Relaxed crystal structures

Cd2Sn2Sb3P (C2), relaxed in r2SCAN:
{"group": "C2", "cell": {"a": 14.044, "b": 6.437, "c": 6.376, "beta": 116.18}, "sites": [["Cd", "4c", 0.1149, 0, 0.8418], ["Sn", "4c", 0.1207, 0.4639, 0.3845], ["Sb", "2a", 0, 0.7263, 0], ["Sb", "4c", 0.2497, 0.7257, 0.7568], ["P", "2b", 0, 0.2407, 0.5]]}
